Relaxed structures from a DFT study of BO adsorbed on Si-terminated tetragonal MoSi2(112)

They can include metastable forms and reference structures, such as a clean host or a free molecule. Learned potentials proposed many of the starting structures, and made any amorphous part.

A slab (BMo24OSi60), relaxed in rev-vdW-DF2 with the first 48 atoms held:
86
Lattice="12.8556 0 0 -3.222 9.6417 0 0 0 25" pbc="T T F"
Si 3.178 3.18 6
Si 9.606 3.18 6
Si -0.039 6.394 6
Si 6.389 6.394 6
Si 3.172 9.608 6
Si 9.6 9.608 6
Si 5.609 2.397 6.673
Si 12.036 2.397 6.673
Si 2.392 5.611 6.673
Si 8.82 5.611 6.673
Si -0.825 8.825 6.673
Si 5.603 8.825 6.673
Mo 1.581 1.583 7.321
Mo 8.009 1.583 7.321
Mo 4.793 4.797 7.321
Mo 11.22 4.797 7.321
Mo 1.576 8.011 7.321
Mo 8.004 8.011 7.321
Si 3.982 0.769 7.968
Si 10.41 0.769 7.968
Si 0.765 3.983 7.968
Si 7.193 3.983 7.968
Si 3.977 7.197 7.968
Si 10.404 7.197 7.968
Si 3.196 3.199 8.641
Si 9.624 3.199 8.641
Si -0.02 6.413 8.641
Si 6.407 6.413 8.641
Si 3.191 9.627 8.641
Si 9.619 9.627 8.641
Mo 5.597 2.385 9.289
Mo 12.024 2.385 9.289
Mo 2.38 5.599 9.289
Mo 8.808 5.599 9.289
Mo -0.836 8.813 9.289
Mo 5.591 8.813 9.289
Si 1.57 1.571 9.937
Si 7.997 1.571 9.937
Si 4.781 4.785 9.937
Si 11.209 4.785 9.937
Si 1.564 7.999 9.937
Si 7.992 7.999 9.937
Si 4 0.787 10.609
Si 10.428 0.787 10.609
Si 0.784 4.001 10.609
Si 7.212 4.001 10.609
Si 3.995 7.215 10.609
Si 10.423 7.215 10.609
Mo 3.2 3.197 11.265
Mo 9.618 3.185 11.268
Mo -0.029 6.415 11.283
Mo 6.408 6.404 11.289
Mo 3.176 9.62 11.259
Mo 9.61 9.615 11.265
Si 5.566 8.834 11.848
Si 5.609 2.396 11.855
Si 12.037 2.389 11.854
Si 2.394 5.604 11.876
Si 8.808 5.606 11.869
Si -0.82 8.829 11.856
Si 4.834 4.789 12.588
Si 8.054 8.008 12.628
Si 8.027 1.548 12.743
Si 1.581 1.591 12.729
Si 11.216 4.783 12.731
Si 1.567 8.027 12.714
Mo 7.258 3.991 13.148
Mo 3.984 7.218 13.13
Mo 4.023 0.833 13.183
Mo 10.457 0.795 13.175
Mo 0.806 4.007 13.16
Mo 10.434 7.237 13.185
Si 9.634 3.174 13.868
Si 3.207 3.274 13.881
Si -0.086 6.428 13.859
Si 3.246 9.531 13.872
Si 9.598 9.627 13.86
Si 6.005 8.495 14.24
Si 5.901 2.226 14.318
Si -0.756 2.451 14.341
Si 8.894 5.6 14.348
Si 6.276 6.117 14.272
Si -0.866 9.011 14.339
Si 2.217 5.789 14.391
B 4.156 5.242 14.718
O 5.243 5.478 15.534

A slab (BMo24OSi60), relaxed in rev-vdW-DF2 with the first 48 atoms held:
86
Lattice="12.8556 0 0 -3.222 9.6417 0 0 0 25" pbc="T T F"
Si 3.178 3.18 6
Si 9.606 3.18 6
Si -0.039 6.394 6
Si 6.389 6.394 6
Si 3.172 9.608 6
Si 9.6 9.608 6
Si 5.609 2.397 6.673
Si 12.036 2.397 6.673
Si 2.392 5.611 6.673
Si 8.82 5.611 6.673
Si -0.825 8.825 6.673
Si 5.603 8.825 6.673
Mo 1.581 1.583 7.321
Mo 8.009 1.583 7.321
Mo 4.793 4.797 7.321
Mo 11.22 4.797 7.321
Mo 1.576 8.011 7.321
Mo 8.004 8.011 7.321
Si 3.982 0.769 7.968
Si 10.41 0.769 7.968
Si 0.765 3.983 7.968
Si 7.193 3.983 7.968
Si 3.977 7.197 7.968
Si 10.404 7.197 7.968
Si 3.196 3.199 8.641
Si 9.624 3.199 8.641
Si -0.02 6.413 8.641
Si 6.407 6.413 8.641
Si 3.191 9.627 8.641
Si 9.619 9.627 8.641
Mo 5.597 2.385 9.289
Mo 12.024 2.385 9.289
Mo 2.38 5.599 9.289
Mo 8.808 5.599 9.289
Mo -0.836 8.813 9.289
Mo 5.591 8.813 9.289
Si 1.57 1.571 9.937
Si 7.997 1.571 9.937
Si 4.781 4.785 9.937
Si 11.209 4.785 9.937
Si 1.564 7.999 9.937
Si 7.992 7.999 9.937
Si 4 0.787 10.609
Si 10.428 0.787 10.609
Si 0.784 4.001 10.609
Si 7.212 4.001 10.609
Si 3.995 7.215 10.609
Si 10.423 7.215 10.609
Mo 3.19 3.19 11.265
Mo 9.625 3.187 11.257
Mo -0.026 6.404 11.262
Mo 6.397 6.408 11.261
Mo 3.186 9.62 11.268
Mo 9.61 9.617 11.264
Si 12.032 2.405 11.846
Si 2.392 5.617 11.845
Si 8.824 5.616 11.843
Si -0.829 8.831 11.846
Si 5.599 8.832 11.845
Si 5.613 2.4 11.856
Si 1.591 1.57 12.727
Si 8.012 1.587 12.743
Si 4.812 4.779 12.733
Si 11.23 4.784 12.732
Si 1.587 7.997 12.727
Si 8.012 7.995 12.72
Mo 7.232 4.011 13.145
Mo 4.015 0.801 13.162
Mo 10.446 0.804 13.168
Mo 0.81 4.019 13.167
Mo -2.411 7.234 13.173
Mo 4.017 7.237 13.175
Si 3.235 3.131 13.864
Si 9.64 3.148 13.861
Si 6.428 6.344 13.866
Si 0.001 6.357 13.862
Si 3.187 9.594 13.857
Si 9.636 9.569 13.864
Si -0.597 2.292 14.312
Si 2.613 5.504 14.311
Si 8.985 5.52 14.304
Si -0.594 8.724 14.313
Si 5.819 8.718 14.31
Si 5.817 2.288 14.453
B 5.702 2.353 16.433
O 5.649 2.433 17.646

A slab (BMo24OSi60), relaxed in rev-vdW-DF2 with the first 48 atoms held:
86
Lattice="12.8556 0 0 -3.222 9.6417 0 0 0 25" pbc="T T F"
Si 3.178 3.18 6
Si 9.606 3.18 6
Si -0.039 6.394 6
Si 6.389 6.394 6
Si 3.172 9.608 6
Si 9.6 9.608 6
Si 5.609 2.397 6.673
Si 12.036 2.397 6.673
Si 2.392 5.611 6.673
Si 8.82 5.611 6.673
Si -0.825 8.825 6.673
Si 5.603 8.825 6.673
Mo 1.581 1.583 7.321
Mo 8.009 1.583 7.321
Mo 4.793 4.797 7.321
Mo 11.22 4.797 7.321
Mo 1.576 8.011 7.321
Mo 8.004 8.011 7.321
Si 3.982 0.769 7.968
Si 10.41 0.769 7.968
Si 0.765 3.983 7.968
Si 7.193 3.983 7.968
Si 3.977 7.197 7.968
Si 10.404 7.197 7.968
Si 3.196 3.199 8.641
Si 9.624 3.199 8.641
Si -0.02 6.413 8.641
Si 6.407 6.413 8.641
Si 3.191 9.627 8.641
Si 9.619 9.627 8.641
Mo 5.597 2.385 9.289
Mo 12.024 2.385 9.289
Mo 2.38 5.599 9.289
Mo 8.808 5.599 9.289
Mo -0.836 8.813 9.289
Mo 5.591 8.813 9.289
Si 1.57 1.571 9.937
Si 7.997 1.571 9.937
Si 4.781 4.785 9.937
Si 11.209 4.785 9.937
Si 1.564 7.999 9.937
Si 7.992 7.999 9.937
Si 4 0.787 10.609
Si 10.428 0.787 10.609
Si 0.784 4.001 10.609
Si 7.212 4.001 10.609
Si 3.995 7.215 10.609
Si 10.423 7.215 10.609
Mo 3.184 3.192 11.269
Mo 9.619 3.196 11.287
Mo -0.027 6.4 11.258
Mo 6.402 6.388 11.29
Mo 3.177 9.622 11.255
Mo 9.61 9.614 11.27
Si 5.594 2.383 11.832
Si -0.822 8.831 11.838
Si 12.034 2.389 11.853
Si 2.393 5.61 11.855
Si 8.805 5.641 11.912
Si 5.626 8.817 11.856
Si -1.583 4.785 12.6
Si 1.579 1.567 12.721
Si 7.991 1.589 12.703
Si 4.777 4.816 12.712
Si 1.557 8.004 12.72
Si 8.007 7.979 12.794
Mo 4.015 0.804 13.172
Mo 10.453 0.81 13.172
Mo 0.803 4.025 13.177
Mo 7.241 4.019 13.213
Mo -2.379 7.224 13.171
Mo 3.985 7.249 13.151
Si 3.138 9.637 13.844
Si 9.622 3.109 13.883
Si 3.167 3.224 13.862
Si -0.041 6.39 13.859
Si 6.289 6.549 13.891
Si 9.619 9.564 13.871
Si -0.609 2.294 14.335
Si 5.552 2.549 14.285
Si -0.741 8.848 14.314
Si 5.472 9.081 14.349
Si 2.344 5.79 14.354
Si 9.46 5.375 14.513
B 7.393 5.236 15.011
O 8.364 5.515 15.899

A slab (BMo24OSi60), relaxed in rev-vdW-DF2 with the first 48 atoms held:
86
Lattice="12.8556 0 0 -3.222 9.6417 0 0 0 25" pbc="T T F"
Si 3.178 3.18 6
Si 9.606 3.18 6
Si -0.039 6.394 6
Si 6.389 6.394 6
Si 3.172 9.608 6
Si 9.6 9.608 6
Si 5.609 2.397 6.673
Si 12.036 2.397 6.673
Si 2.392 5.611 6.673
Si 8.82 5.611 6.673
Si -0.825 8.825 6.673
Si 5.603 8.825 6.673
Mo 1.581 1.583 7.321
Mo 8.009 1.583 7.321
Mo 4.793 4.797 7.321
Mo 11.22 4.797 7.321
Mo 1.576 8.011 7.321
Mo 8.004 8.011 7.321
Si 3.982 0.769 7.968
Si 10.41 0.769 7.968
Si 0.765 3.983 7.968
Si 7.193 3.983 7.968
Si 3.977 7.197 7.968
Si 10.404 7.197 7.968
Si 3.196 3.199 8.641
Si 9.624 3.199 8.641
Si -0.02 6.413 8.641
Si 6.407 6.413 8.641
Si 3.191 9.627 8.641
Si 9.619 9.627 8.641
Mo 5.597 2.385 9.289
Mo 12.024 2.385 9.289
Mo 2.38 5.599 9.289
Mo 8.808 5.599 9.289
Mo -0.836 8.813 9.289
Mo 5.591 8.813 9.289
Si 1.57 1.571 9.937
Si 7.997 1.571 9.937
Si 4.781 4.785 9.937
Si 11.209 4.785 9.937
Si 1.564 7.999 9.937
Si 7.992 7.999 9.937
Si 4 0.787 10.609
Si 10.428 0.787 10.609
Si 0.784 4.001 10.609
Si 7.212 4.001 10.609
Si 3.995 7.215 10.609
Si 10.423 7.215 10.609
Mo 3.197 3.187 11.257
Mo 9.618 3.19 11.265
Mo -0.031 6.408 11.261
Mo 6.401 6.404 11.262
Mo 3.182 9.617 11.264
Mo 9.614 9.62 11.267
Si 5.604 2.405 11.846
Si 2.396 5.616 11.843
Si 8.82 5.617 11.845
Si -0.829 8.832 11.845
Si 5.599 8.831 11.846
Si 12.04 2.4 11.856
Si 1.585 1.587 12.742
Si 8.019 1.569 12.728
Si 4.802 4.783 12.732
Si 11.24 4.779 12.735
Si 1.584 7.994 12.722
Si 8.014 7.996 12.728
Mo 0.805 4.011 13.145
Mo 4.018 0.804 13.168
Mo 10.442 0.801 13.162
Mo 7.238 4.019 13.167
Mo -2.411 7.237 13.175
Mo 4.016 7.233 13.173
Si 3.213 3.148 13.86
Si 9.663 3.131 13.864
Si 0 6.344 13.865
Si 6.429 6.357 13.861
Si 3.209 9.569 13.864
Si 9.615 9.595 13.856
Si 5.83 2.292 14.312
Si 2.557 5.521 14.304
Si 9.04 5.505 14.311
Si -0.61 8.719 14.31
Si 5.832 8.725 14.312
Si -0.611 2.289 14.453
B -0.731 2.356 16.433
O -0.787 2.436 17.645

A slab (BMo24OSi60), relaxed in rev-vdW-DF2 with the first 48 atoms held:
86
Lattice="12.8556 0 0 -3.222 9.6417 0 0 0 25" pbc="T T F"
Si 3.178 3.18 6
Si 9.606 3.18 6
Si -0.039 6.394 6
Si 6.389 6.394 6
Si 3.172 9.608 6
Si 9.6 9.608 6
Si 5.609 2.397 6.673
Si 12.036 2.397 6.673
Si 2.392 5.611 6.673
Si 8.82 5.611 6.673
Si -0.825 8.825 6.673
Si 5.603 8.825 6.673
Mo 1.581 1.583 7.321
Mo 8.009 1.583 7.321
Mo 4.793 4.797 7.321
Mo 11.22 4.797 7.321
Mo 1.576 8.011 7.321
Mo 8.004 8.011 7.321
Si 3.982 0.769 7.968
Si 10.41 0.769 7.968
Si 0.765 3.983 7.968
Si 7.193 3.983 7.968
Si 3.977 7.197 7.968
Si 10.404 7.197 7.968
Si 3.196 3.199 8.641
Si 9.624 3.199 8.641
Si -0.02 6.413 8.641
Si 6.407 6.413 8.641
Si 3.191 9.627 8.641
Si 9.619 9.627 8.641
Mo 5.597 2.385 9.289
Mo 12.024 2.385 9.289
Mo 2.38 5.599 9.289
Mo 8.808 5.599 9.289
Mo -0.836 8.813 9.289
Mo 5.591 8.813 9.289
Si 1.57 1.571 9.937
Si 7.997 1.571 9.937
Si 4.781 4.785 9.937
Si 11.209 4.785 9.937
Si 1.564 7.999 9.937
Si 7.992 7.999 9.937
Si 4 0.787 10.609
Si 10.428 0.787 10.609
Si 0.784 4.001 10.609
Si 7.212 4.001 10.609
Si 3.995 7.215 10.609
Si 10.423 7.215 10.609
Mo 3.183 3.185 11.263
Mo 9.622 3.172 11.274
Mo -0.028 6.399 11.267
Mo 6.402 6.409 11.281
Mo 3.18 9.616 11.259
Mo 9.598 9.618 11.292
Si 5.574 8.855 11.802
Si 5.609 2.401 11.854
Si 12.027 2.42 11.852
Si 2.393 5.617 11.85
Si 8.83 5.601 11.861
Si -0.824 8.824 11.858
Si 1.625 1.569 12.684
Si 8.005 1.564 12.742
Si 4.796 4.77 12.724
Si 11.243 4.775 12.735
Si 1.587 7.994 12.73
Si 8.047 7.975 12.683
Mo 4.026 0.812 13.172
Mo 0.826 4.032 13.17
Mo 7.241 4.012 13.168
Mo -2.401 7.227 13.175
Mo 4.01 7.234 13.166
Mo 10.455 0.815 13.25
Si 3.233 3.147 13.868
Si 9.645 3.148 13.862
Si 0.009 6.348 13.87
Si 6.449 6.282 13.887
Si 9.648 9.519 13.896
Si 3.215 9.577 13.866
Si 5.912 8.559 14.185
Si -0.385 2.209 14.305
Si 5.838 2.292 14.347
Si 2.637 5.505 14.329
Si -0.536 8.688 14.337
Si 9.099 5.474 14.36
B 10.129 0.586 15.405
O 9.932 0.43 16.614
